Relaxed structures: I-42d CaGeN2(110) on Fm-3m BaF2(111)

3 cells of CaGeN2(110) on 5 of BaF2(111), with [1-10] along [1-21]; the film is strained by +2.6% and −1.9% in the plane and +0.2% along its normal. The learned potential PET-MAD placed the film on the substrate, for up to three pairs of terminations. DFT then relaxed up to 6 Å on each side of the interface, with the rest of the substrate held and the rest of the film rigid, and the same atoms of each slab alone.

The interface (30 Ba, 30 Ca, 60 F, 30 Ge and 60 N atoms), relaxed in r2SCAN+rVV10:
210
Lattice="0 7.5386 0 -10.881 -3.7693 0 0 0 53.76" pbc="T T F"
F -8.704 -0.002 7.246
F -4.352 -0.002 7.246
F -6.528 3.768 7.246
F -2.176 3.768 7.246
F 0 7.537 7.246
Ba -8.708 -2.518 8.071
Ba -6.532 1.251 8.071
Ba -2.179 1.251 8.071
Ba -4.355 5.02 8.071
Ba -0.003 5.02 8.071
F -6.529 -1.26 8.979
F -8.706 2.509 8.979
F -4.353 2.509 8.979
F -0.001 2.509 8.979
F -2.177 6.278 8.979
F -8.704 -2.511 10.715
F -6.528 1.258 10.715
F -2.175 1.258 10.715
F -4.352 5.028 10.715
F 0.001 5.027 10.715
Ba -6.533 -1.257 11.625
Ba -8.709 2.512 11.625
Ba -4.357 2.512 11.625
Ba -0.004 2.512 11.625
Ba -2.181 6.282 11.625
F -8.705 0 12.526
F -4.352 0 12.526
F 0 0 12.526
F -6.529 3.769 12.526
F -2.176 3.769 12.526
F -6.529 -1.256 14.303
F -8.705 2.513 14.303
F -4.352 2.513 14.303
F 0 2.513 14.303
F -2.176 6.282 14.303
Ba -8.705 0 15.191
Ba -4.352 0 15.191
Ba 0 0 15.191
Ba -6.529 3.769 15.191
Ba -2.176 3.769 15.191
F -8.705 -2.513 16.08
F -6.529 1.256 16.08
F -2.176 1.256 16.08
F -4.352 5.026 16.08
F 0 5.026 16.08
F -8.705 0 17.857
F -4.352 0 17.857
F 0 0 17.857
F -6.529 3.769 17.857
F -2.176 3.769 17.857
Ba -8.705 -2.513 18.745
Ba -6.529 1.256 18.745
Ba -2.176 1.256 18.745
Ba -4.352 5.026 18.745
Ba 0 5.026 18.745
F -6.529 -1.256 19.634
F -8.705 2.513 19.634
F -4.352 2.513 19.634
F 0 2.513 19.634
F -2.176 6.282 19.634
F -8.705 -2.513 21.41
F -6.529 1.256 21.41
F -2.176 1.256 21.41
F -4.352 5.026 21.41
F 0 5.026 21.41
Ba -6.521 -1.255 22.314
Ba -8.706 2.514 22.321
Ba -4.342 2.513 22.339
Ba 0 2.51 22.309
Ba -2.179 6.279 22.257
F -10.87 -3.764 23.223
F -8.699 0.002 23.222
F -4.359 0.015 23.174
F -6.532 3.757 23.224
F -2.164 3.763 23.236
F -2.172 6.31 24.8
F -6.464 -1.252 25.013
F -0.02 2.534 24.968
F -8.81 2.467 25.059
F -4.219 2.498 25.08
Ba -4.26 -0.067 25.9
Ba -8.65 -0.009 25.892
Ba -6.514 3.803 25.925
Ba -2.091 3.788 25.93
Ba -0.065 7.51 25.892
F -8.809 -2.489 26.533
F -6.452 1.274 26.612
F -4.269 5.048 26.914
F -1.712 1.529 27.287
F -1.486 5.885 27.252
N -10.267 0.001 28.255
N -3.888 0.205 28.63
Ca -9.134 -2.222 28.741
N -6.992 3.783 28.654
Ca -5.947 1.469 28.796
Ca -2.901 5.523 28.85
Ge -2.66 1.418 29.014
Ge -9.764 1.432 29.134
N -6.936 -0.685 29.236
N -10.184 3.197 29.263
N -3.021 3.192 29.281
Ge -6.176 5.204 29.271
N -1.497 1.107 30.393
Ca -0.711 3.35 30.468
N -4.874 5.078 30.511
N -8.801 1.121 30.661
Ge -0.484 7.151 30.725
Ca -7.928 3.275 30.835
Ge -4.086 3.405 30.811
Ge -7.789 -0.395 30.887
Ca -4.354 -0.221 30.949
N -1.401 5.558 31.029
N -5.196 1.953 31.067
N -8.624 -2.014 31.157
N -6.756 -0.098 32.398
N -10.584 3.715 32.397
N -3.233 3.69 32.428
Ge -9.614 -2.264 32.708
Ca -9.832 1.461 32.747
Ca -2.114 1.519 32.699
Ge -5.974 1.566 32.73
Ca -5.928 5.232 32.729
Ge -2.315 5.301 32.669
N -10.639 -0.73 32.947
N -3.217 -0.637 33.028
N -6.905 3.121 33.035
N -8.718 -2.551 34.325
N -5.091 1.219 34.325
N -1.464 4.988 34.325
Ca -7.743 -0.367 34.629
Ge -4.154 -0.367 34.631
Ge -7.781 3.402 34.631
Ca -4.116 3.402 34.629
Ge -0.527 3.402 34.631
Ca -0.489 7.171 34.629
N -8.712 1.814 34.938
N -1.458 1.814 34.938
N -5.085 5.583 34.938
N -10.526 -0.071 36.25
N -3.272 -0.071 36.25
N -6.899 3.698 36.25
Ca -9.557 -2.252 36.557
Ge -9.596 1.518 36.557
Ca -5.93 1.517 36.557
Ge -2.342 1.518 36.557
Ge -5.969 5.287 36.557
Ca -2.303 5.287 36.557
N -6.902 -0.664 36.863
N -10.529 3.105 36.863
N -3.275 3.105 36.863
N -8.718 1.219 38.178
N -1.464 1.219 38.178
N -5.091 4.988 38.178
Ge -7.781 -0.367 38.484
Ca -4.116 -0.367 38.482
Ca -7.743 3.402 38.482
Ge -4.154 3.402 38.484
Ca -0.489 3.402 38.482
Ge -0.527 7.172 38.484
N -8.712 -1.956 38.791
N -5.085 1.814 38.791
N -1.458 5.583 38.791
N -6.899 -0.071 40.103
N -10.526 3.698 40.103
N -3.272 3.698 40.103
Ge -9.596 -2.252 40.41
Ca -9.557 1.517 40.41
Ge -5.969 1.518 40.41
Ca -2.303 1.517 40.41
Ca -5.93 5.287 40.41
Ge -2.342 5.287 40.41
N -10.529 -0.664 40.716
N -3.275 -0.664 40.716
N -6.902 3.105 40.716
N -8.729 -2.562 42.03
N -5.103 1.207 42.03
N -1.475 4.977 42.03
Ca -7.805 -0.397 42.287
Ge -4.154 -0.359 42.343
Ge -7.781 3.41 42.343
Ca -4.178 3.372 42.287
Ge -0.527 3.41 42.343
Ca -0.551 7.141 42.287
N -8.689 1.807 42.614
N -1.435 1.807 42.614
N -5.062 5.576 42.614
N -10.52 -0.062 43.976
N -3.266 -0.062 43.976
N -6.893 3.707 43.976
Ge -9.576 1.524 44.216
Ge -2.322 1.524 44.216
Ge -5.949 5.293 44.216
Ca -9.714 -2.313 44.272
Ca -6.088 1.456 44.272
Ca -2.461 5.226 44.272
N -6.919 -0.705 44.469
N -10.546 3.065 44.469
N -3.292 3.065 44.469
N -8.566 1.31 45.78
N -1.312 1.31 45.78
N -4.939 5.08 45.78
Ge -8.056 -0.441 45.862
Ge -4.429 3.329 45.862
Ge -0.802 7.098 45.862
Ca -3.916 -0.352 46.383
Ca -7.543 3.417 46.383
Ca -0.289 3.417 46.383
N -8.981 -1.784 46.492
N -5.354 1.986 46.492
N -1.727 5.755 46.492

The strained slab of I-42d CaGeN2(110) alone (30 Ca, 30 Ge and 60 N atoms), relaxed in r2SCAN+rVV10:
120
Lattice="0 7.5386 0 -10.881 -3.7693 0 0 0 32" pbc="T T F"
N -10.783 0.094 7.035
N -3.529 0.094 7.035
N -7.156 3.864 7.035
Ca -9.336 -2.242 7.154
Ca -5.708 1.527 7.154
Ca -2.081 5.296 7.155
Ge -9.856 1.447 7.649
Ge -2.602 1.447 7.649
Ge -6.229 5.216 7.649
N -6.748 -0.568 7.731
N -10.376 3.201 7.731
N -3.121 3.202 7.731
N -8.734 1.183 9.054
N -1.48 1.183 9.054
N -5.107 4.952 9.053
Ca -4.246 -0.428 9.249
Ca -7.872 3.341 9.249
Ca -0.618 3.341 9.249
Ge -7.757 -0.36 9.299
Ge -4.13 3.409 9.299
Ge -0.503 7.178 9.299
N -8.71 -1.946 9.534
N -5.082 1.823 9.534
N -1.455 5.592 9.534
N -6.869 -0.079 10.904
N -10.496 3.691 10.904
N -3.243 3.691 10.904
Ge -9.584 -2.246 11.175
Ca -9.599 1.489 11.237
Ge -5.957 1.523 11.175
Ca -2.345 1.489 11.237
Ca -5.972 5.258 11.237
Ge -2.33 5.293 11.175
N -10.529 -0.674 11.488
N -3.275 -0.674 11.488
N -6.902 3.095 11.488
N -8.706 -2.551 12.806
N -5.079 1.218 12.806
N -1.452 4.988 12.806
Ca -7.731 -0.368 13.11
Ge -4.142 -0.367 13.112
Ge -7.769 3.402 13.112
Ca -4.104 3.402 13.11
Ge -0.515 3.402 13.112
Ca -0.477 7.171 13.11
N -8.7 1.813 13.419
N -1.446 1.813 13.419
N -5.073 5.583 13.419
N -10.514 -0.072 14.731
N -3.26 -0.071 14.731
N -6.887 3.698 14.731
Ca -9.545 -2.252 15.038
Ge -9.584 1.518 15.038
Ca -5.918 1.517 15.038
Ge -2.33 1.518 15.038
Ge -5.957 5.287 15.038
Ca -2.291 5.286 15.038
N -6.89 -0.664 15.344
N -10.517 3.105 15.344
N -3.263 3.105 15.344
N -8.706 1.218 16.659
N -1.452 1.218 16.659
N -5.079 4.988 16.659
Ge -7.769 -0.367 16.965
Ca -4.104 -0.368 16.963
Ca -7.731 3.402 16.963
Ge -4.142 3.402 16.965
Ca -0.477 3.402 16.963
Ge -0.515 7.171 16.965
N -8.7 -1.956 17.272
N -5.073 1.813 17.272
N -1.446 5.583 17.272
N -6.887 -0.072 18.584
N -10.514 3.698 18.584
N -3.26 3.698 18.584
Ge -9.584 -2.252 18.891
Ca -9.545 1.517 18.891
Ge -5.957 1.518 18.891
Ca -2.291 1.517 18.891
Ca -5.918 5.286 18.891
Ge -2.33 5.287 18.891
N -10.517 -0.664 19.197
N -3.263 -0.664 19.197
N -6.89 3.105 19.197
N -8.717 -2.562 20.511
N -5.09 1.207 20.511
N -1.463 4.977 20.511
Ca -7.793 -0.398 20.768
Ge -4.142 -0.36 20.824
Ge -7.769 3.41 20.824
Ca -4.166 3.372 20.768
Ge -0.515 3.41 20.824
Ca -0.539 7.141 20.768
N -8.677 1.807 21.095
N -1.423 1.807 21.095
N -5.05 5.576 21.095
N -10.508 -0.063 22.457
N -3.254 -0.063 22.457
N -6.881 3.707 22.457
Ge -9.564 1.524 22.697
Ge -2.31 1.524 22.697
Ge -5.937 5.293 22.697
Ca -9.702 -2.313 22.753
Ca -6.075 1.456 22.753
Ca -2.448 5.225 22.753
N -6.907 -0.705 22.95
N -10.534 3.065 22.95
N -3.28 3.065 22.95
Ge -8.044 -0.441 24.343
N -8.554 1.31 24.261
N -1.3 1.31 24.261
Ge -4.417 3.328 24.343
N -4.927 5.079 24.261
Ge -0.79 7.098 24.343
Ca -3.904 -0.352 24.863
Ca -7.531 3.417 24.863
Ca -0.277 3.417 24.863
N -8.969 -1.784 24.973
N -5.342 1.986 24.973
N -1.715 5.755 24.973
